Relaxed surfaces of FeLi2O4 (Fd-3m)

Miller indices refer to the conventional cell with roughly a = 8.2 Å. A slab's termination, or an adsorbate's site, needn't be the most stable one. Unless it was free, the lattice is the bulk crystal's, which may come from another functional.

A (310) slab (16 Fe, 32 Li and 64 O atoms, net moment 4 μB), relaxed in r2SCAN+rVV10 with the first 46 atoms held:
112
Lattice="8.067 0 0 0 12.7551 0 0 0 24.4193" pbc="T T F"
Fe 7.059 1.276 10.296
Li 6.05 4.464 10.296
Fe 5.042 7.653 10.296
Li 6.05 10.842 10.296
O 3.974 4.502 10.372
O 0.059 10.879 10.372
Li 4.034 0 10.934
O 6.11 0.075 10.897
Li 0 6.378 10.934
O 5.991 6.453 10.897
O 2.076 6.302 10.972
O 1.957 12.68 10.972
O 8.008 1.876 11.497
O 4.093 8.253 11.497
Li 2.017 1.913 11.572
O 4.093 1.951 11.647
Fe 3.025 5.102 11.572
Li 2.017 8.291 11.572
O 8.008 8.328 11.647
Fe 1.008 11.48 11.572
Li 0 3.827 12.21
O 5.991 3.751 12.247
O 2.076 3.902 12.172
O 6.11 10.129 12.247
Li 4.034 10.204 12.21
O 1.957 10.279 12.172
Fe 5.042 2.551 12.847
O 3.974 5.702 12.772
Li 6.05 5.74 12.847
Fe 7.059 8.929 12.847
O 0.059 12.08 12.772
Li 6.05 12.117 12.847
O 0.059 5.777 12.923
O 3.974 12.155 12.923
O 5.991 1.351 13.448
O 6.11 7.728 13.448
O 2.076 1.2 13.523
Li 0 1.276 13.485
O 1.957 7.578 13.523
Li 4.034 7.653 13.485
O 4.093 3.151 14.048
O 8.008 9.529 14.048
Fe 3.025 0 14.123
Li 2.017 3.189 14.123
Fe 1.008 6.378 14.123
Li 2.017 9.566 14.123
O 4.939 6.554 5.946
Li 3.708 7.968 6.016
O 2.014 7.859 6.688
Fe 5.646 6.141 7.351
O 3.987 9.546 7.429
O 0.073 3.248 7.706
O 7.027 6.96 7.663
Li 6.3 2.985 7.849
Li 0.868 6.812 7.785
O 5.44 11.766 7.765
O 5.353 4.602 7.933
Li 5.646 8.738 7.967
Fe 2.287 8.944 7.959
O 6.422 10.941 7.958
O 3.238 0.172 8.211
O 1.799 5.152 8.247
O 1.937 10.762 8.179
Fe 3.683 11.15 8.302
Li 0.231 11.559 8.559
O 4.531 7.068 8.691
Li 3.589 5.41 8.757
O 4.075 0.965 8.931
Fe 0.936 3.922 8.887
O 7.954 0.66 9.069
Li 1.768 0.95 9.157
O 1.298 8.233 9.151
O 1.956 2.78 9.534
O 6.104 2.472 9.695
Li 3.993 2.675 9.798
O 6.02 8.909 9.76
Li 7.892 8.998 9.925
O 4.109 11.028 9.933
O 8.029 4.527 10.084
O 3.996 9.505 14.334
O 0.076 3.002 14.485
Li 3.858 5.032 14.494
Li 8.027 11.355 14.621
O 1.987 5.122 14.66
O 2.07 11.559 14.723
O 5.989 11.252 14.885
Li 5.8 0.327 15.263
O 5.33 5.797 15.269
O 3.92 0.615 15.351
O 0.047 0.309 15.493
Fe 4.969 10.109 15.531
O 0.497 6.964 15.728
Li 7.621 8.62 15.661
Li 4.262 2.472 15.861
Fe 7.716 2.88 16.117
O 7.274 1.102 16.209
O 5.97 3.266 16.242
O 5.832 8.879 16.172
O 2.388 3.09 16.463
Fe 6.318 5.085 16.462
Li 1.611 5.294 16.452
O 1.318 9.431 16.487
Li 4.902 7.219 16.634
Li 2.266 11.048 16.57
O 1.407 2.266 16.656
O 4.106 10.784 16.713
O 2.994 7.074 16.755
O 8.02 4.485 16.989
Fe 1.612 7.892 17.068
O 6.045 6.171 17.733
Li 7.742 6.065 18.402
O 0.906 7.478 18.473

A (100) slab (12 Fe, 24 Li and 48 O atoms, net moment 5.3 μB), relaxed in r2SCAN+rVV10 with the first 28 atoms held:
84
Lattice="5.7043 0 0 0 11.4085 0 0 0 25.2916" pbc="T T F"
O 2.852 0.084 11.104
O 2.852 2.768 11.104
O 2.852 5.788 11.104
O 2.852 8.472 11.104
O 0 0.084 11.222
O 0 2.768 11.222
Li 1.426 4.278 11.163
Li 4.278 4.278 11.163
O 0 5.788 11.222
O 0 8.472 11.222
Li 1.426 9.982 11.163
Li 4.278 9.982 11.163
Fe 0 1.426 12.171
Fe 0 7.13 12.171
O 1.342 1.426 13.12
O 4.362 1.426 13.12
O 1.342 7.13 13.12
O 4.362 7.13 13.12
Li 2.852 0 13.18
Li 2.852 2.852 13.18
O 1.342 4.278 13.239
O 4.362 4.278 13.239
Li 2.852 5.704 13.18
Li 2.852 8.556 13.18
O 1.342 9.982 13.239
O 4.362 9.982 13.239
Fe 0 4.278 14.188
Fe 0 9.982 14.188
O 0 2.908 5.69
O 0 5.649 5.69
O 0 1.982 6.547
O 0 6.574 6.547
O 2.852 2.939 7.074
O 2.852 5.618 7.074
O 2.852 8.636 7.05
O 2.852 11.329 7.05
Li 1.687 1.428 7.305
Li 4.017 1.428 7.305
Li 1.687 7.128 7.305
Li 4.017 7.128 7.305
Fe 2.852 4.278 8.014
Fe 2.852 9.982 8.003
O 1.48 4.278 8.945
O 4.224 4.278 8.945
O 1.455 9.982 8.919
O 4.249 9.982 8.919
O 1.452 1.42 9.193
O 4.252 1.42 9.193
O 1.452 7.136 9.193
O 4.252 7.136 9.193
Li 0 0.042 9.294
Li 0 2.796 9.255
Li 0 5.761 9.255
Li 0 8.514 9.294
Fe 2.852 1.425 10.142
Fe 2.852 7.131 10.142
Li 1.232 1.427 15.049
Li 4.472 1.427 15.049
Li 1.232 7.13 15.049
Li 4.472 7.13 15.049
O 0 2.954 15.154
O 0 5.603 15.154
O 0 8.658 15.154
O 0 11.307 15.154
O 2.852 0.112 15.558
O 2.852 2.74 15.559
O 2.852 5.816 15.559
O 2.852 8.444 15.558
Fe 2.852 4.278 16.475
Fe 2.852 9.982 16.474
Fe 2.852 1.426 16.872
Fe 2.852 7.13 16.872
Li 0 2.875 17.294
O 1.475 4.278 17.339
O 4.23 4.278 17.339
Li 0 5.682 17.294
Li 0 8.579 17.294
O 1.474 9.982 17.339
O 4.23 9.982 17.339
Li 0 11.386 17.294
O 1.258 1.426 17.371
O 4.447 1.426 17.371
O 1.258 7.13 17.371
O 4.447 7.13 17.371

A (100) slab (6 Fe, 12 Li and 24 O atoms), relaxed in r2SCAN+rVV10:
42
Lattice="5.7043 0 0 0 5.7043 0 0 0 26.3594" pbc="T T F"
O 0.817 2.61 6.835
Li 4.743 2.917 7.351
O 3.284 1.744 7.611
Fe 1.647 2.55 8.233
O 4.059 1.401 8.776
O 4.262 4.02 8.957
O 1.393 4.059 8.967
O 1.248 1.218 9.144
Li 2.796 5.492 9.116
Li 5.646 5.457 9.09
Fe 4.264 2.836 10.13
O 2.889 2.745 11.036
Li 1.326 1.296 11.125
O 5.599 2.776 11.112
Li 1.359 4.164 11.068
O 2.854 5.599 11.144
O 5.497 5.614 11.119
Fe 4.185 5.618 12.113
O 4.191 1.251 13.064
Li 2.785 2.779 13.118
Li 5.637 2.779 13.139
O 4.198 4.284 13.065
O 1.339 1.25 13.192
O 1.346 4.284 13.192
Fe 1.332 5.617 14.143
Li 4.178 1.296 15.132
O 2.747 2.775 15.144
O 0.001 5.598 15.112
O 2.645 5.613 15.137
O 0.038 2.744 15.221
Li 4.21 4.164 15.189
Fe 1.412 2.834 16.126
O 4.1 1.219 17.112
Li 5.648 5.491 17.138
Li 2.795 5.456 17.168
O 1.41 4.018 17.299
O 4.246 4.059 17.288
O 1.209 1.399 17.479
Fe 4.501 2.55 18.023
O 0.433 1.741 18.643
Li 1.893 2.912 18.905
O 3.672 2.61 19.422

A (111) slab (12 Fe, 24 Li and 48 O atoms), relaxed in r2SCAN+rVV10:
84
Lattice="5.7043 0 0 0 9.8801 0 0 0 28.1125" pbc="T T F"
Li 4.126 0.766 7.502
Li 0.294 3.452 7.515
Li 5.564 8.115 7.596
O 2.633 1.665 8.041
O 5.689 1.653 7.976
O 1.335 9.218 7.959
O 4.411 4.163 8.135
O 3.146 6.499 8.079
O 0.076 6.429 8.204
O 4.175 9.041 8.347
O 1.644 4.16 8.505
Fe 1.327 0.841 8.583
Fe 4.388 5.703 8.713
Li 1.684 7.098 9.203
Li 4.12 2.613 9.307
Fe 4.188 9.056 9.992
Fe 1.513 4.108 10.098
O 1.316 0.811 10.209
O 4.329 5.731 10.365
O 4.187 0.749 10.468
O 0.128 3.327 10.527
O 2.841 8.252 10.492
O 5.548 8.299 10.472
O 2.847 3.29 10.643
O 1.494 5.677 10.616
Li 5.677 1.659 11.682
Li 4.323 4.116 11.719
Li 0.023 6.554 11.662
Li 2.87 6.583 11.727
Li 1.386 9.026 11.669
Li 2.871 1.679 11.791
O 0.09 4.879 12.943
O 4.287 7.514 12.883
O 2.927 9.831 12.889
O 5.615 9.847 12.866
O 1.416 2.548 12.952
O 4.292 2.458 13.046
O 2.777 4.87 12.969
O 1.418 7.416 12.971
Fe 4.279 9.063 13.431
Fe 1.429 4.102 13.503
Li 1.39 0.82 14.058
Li 4.308 5.76 14.058
Fe 1.428 7.418 14.612
Fe 4.279 2.457 14.685
O 1.418 4.104 15.145
O 2.777 6.651 15.147
O 4.292 9.062 15.07
O 2.927 1.689 15.226
O 4.287 4.006 15.233
O 0.09 6.641 15.173
O 1.416 8.972 15.164
O 5.615 1.673 15.25
Li 2.871 9.841 16.325
Li 1.386 2.494 16.447
Li 2.869 4.936 16.389
Li 4.323 7.404 16.397
Li 5.677 9.861 16.434
Li 0.023 4.966 16.454
O 1.494 5.843 17.5
O 2.847 8.231 17.472
O 4.187 0.891 17.648
O 5.549 3.221 17.643
O 2.842 3.268 17.623
O 0.128 8.193 17.589
O 4.328 5.789 17.751
O 1.316 0.829 17.906
Fe 1.513 7.412 18.018
Fe 4.188 2.464 18.123
Li 4.119 8.907 18.809
Li 1.684 4.421 18.913
Fe 4.388 5.817 19.403
Fe 1.328 0.8 19.532
O 1.644 7.36 19.611
O 4.175 2.479 19.769
O 0.076 5.091 19.912
O 3.146 5.021 20.036
O 4.41 7.357 19.981
O 2.633 9.856 20.074
O 5.689 9.868 20.14
O 1.335 2.303 20.155
Li 5.564 3.406 20.519
Li 4.126 0.875 20.614
Li 0.294 8.069 20.601

A (111) slab (20 Fe, 40 Li and 80 O atoms), relaxed in r2SCAN+rVV10 with the first 54 atoms held:
140
Lattice="5.7043 0 0 0 9.8801 0 0 0 37.4275" pbc="T T F"
Fe 4.278 2.47 14.638
Fe 1.426 7.41 14.638
O 1.426 4.117 15.118
O 4.278 9.057 15.118
O 2.936 1.695 15.186
O 5.62 1.695 15.186
O 4.278 4.02 15.186
O 0.084 6.635 15.186
O 2.768 6.635 15.186
O 1.426 8.96 15.186
Li 0 0 16.385
Li 2.852 0 16.385
Li 1.426 2.47 16.385
Li 0 4.94 16.385
Li 2.852 4.94 16.385
Li 4.278 7.41 16.385
O 4.278 0.92 17.584
O 2.936 3.245 17.584
O 5.62 3.245 17.584
O 1.426 5.86 17.584
O 0.084 8.185 17.584
O 2.768 8.185 17.584
O 1.426 0.823 17.652
O 4.278 5.763 17.652
Fe 4.278 2.47 18.132
Fe 1.426 7.41 18.132
Li 1.426 4.117 18.714
Li 4.278 9.057 18.714
Fe 1.426 0.823 19.296
Fe 4.278 5.763 19.296
O 0.084 0.049 19.844
O 2.768 0.049 19.844
O 1.426 2.373 19.844
O 4.278 2.47 19.775
O 2.936 4.989 19.844
O 5.62 4.989 19.844
O 4.278 7.313 19.844
O 1.426 7.41 19.775
Li 4.278 0.823 21.043
Li 0 3.293 21.043
Li 2.852 3.293 21.043
Li 1.426 5.763 21.043
Li 0 8.233 21.043
Li 2.852 8.233 21.043
O 0.084 1.598 22.241
O 2.768 1.598 22.241
O 4.278 4.214 22.241
O 2.936 6.538 22.241
O 5.62 6.538 22.241
O 1.426 9.154 22.241
O 1.426 4.117 22.31
O 4.278 9.057 22.31
Fe 1.426 0.823 22.789
Fe 4.278 5.763 22.789
Li 4.114 0.763 7.522
Li 0.282 3.449 7.51
Li 5.553 8.122 7.59
O 5.679 1.651 7.987
O 1.326 9.217 7.977
O 2.622 1.665 8.056
O 4.4 4.171 8.125
O 3.133 6.508 8.076
O 0.063 6.44 8.198
O 4.171 9.039 8.365
O 1.633 4.17 8.487
Fe 1.317 0.842 8.597
Fe 4.376 5.71 8.705
Li 1.671 7.117 9.201
Li 4.122 2.626 9.304
Fe 4.184 9.054 10.01
Fe 1.503 4.117 10.08
O 1.308 0.812 10.223
O 4.32 5.737 10.357
O 4.184 0.747 10.482
O 0.12 3.332 10.51
O 2.835 8.254 10.509
O 5.544 8.298 10.494
O 2.836 3.297 10.625
O 1.485 5.685 10.603
Li 5.667 1.664 11.686
Li 4.314 4.119 11.705
Li 0.017 6.554 11.664
Li 2.864 6.583 11.723
Li 1.381 9.019 11.691
Li 2.862 1.68 11.772
O 1.415 2.557 12.93
O 0.087 4.889 12.926
O 2.774 4.884 12.944
O 4.279 7.514 12.912
O 2.927 9.825 12.91
O 5.607 9.836 12.898
O 4.284 2.468 12.996
O 1.421 7.41 12.998
Fe 1.428 4.111 13.477
Fe 4.272 9.059 13.471
Li 1.411 0.819 14.051
Li 4.289 5.762 14.055
Li 4.289 2.471 23.373
Li 1.411 7.415 23.376
Fe 1.428 4.122 23.951
Fe 4.272 9.054 23.956
O 1.421 0.823 24.43
O 4.283 5.765 24.431
O 4.279 0.72 24.516
O 0.087 3.344 24.501
O 2.774 3.35 24.483
O 1.415 5.676 24.498
O 2.927 8.288 24.517
O 5.607 8.277 24.53
Li 2.864 1.65 25.705
Li 4.313 4.114 25.723
Li 2.862 6.553 25.656
Li 5.667 6.568 25.741
Li 1.381 9.094 25.736
Li 0.016 1.679 25.763
O 1.485 2.547 26.825
O 2.836 4.935 26.803
O 0.12 4.901 26.916
O 4.184 7.485 26.946
O 5.544 9.814 26.934
O 2.836 9.859 26.918
O 4.319 2.496 27.07
O 1.31 7.419 27.204
Fe 1.503 4.115 27.347
Fe 4.184 9.059 27.417
Li 4.121 5.607 28.123
Li 1.67 1.115 28.226
Fe 4.375 2.523 28.722
Fe 1.318 7.39 28.831
O 1.631 4.063 28.94
O 4.169 9.074 29.063
O 0.062 1.793 29.229
O 4.399 4.061 29.302
O 3.132 1.724 29.351
O 2.623 6.568 29.374
O 5.679 6.58 29.441
O 1.324 8.895 29.449
Li 5.551 0.111 29.837
Li 0.281 4.783 29.918
Li 4.116 7.47 29.905
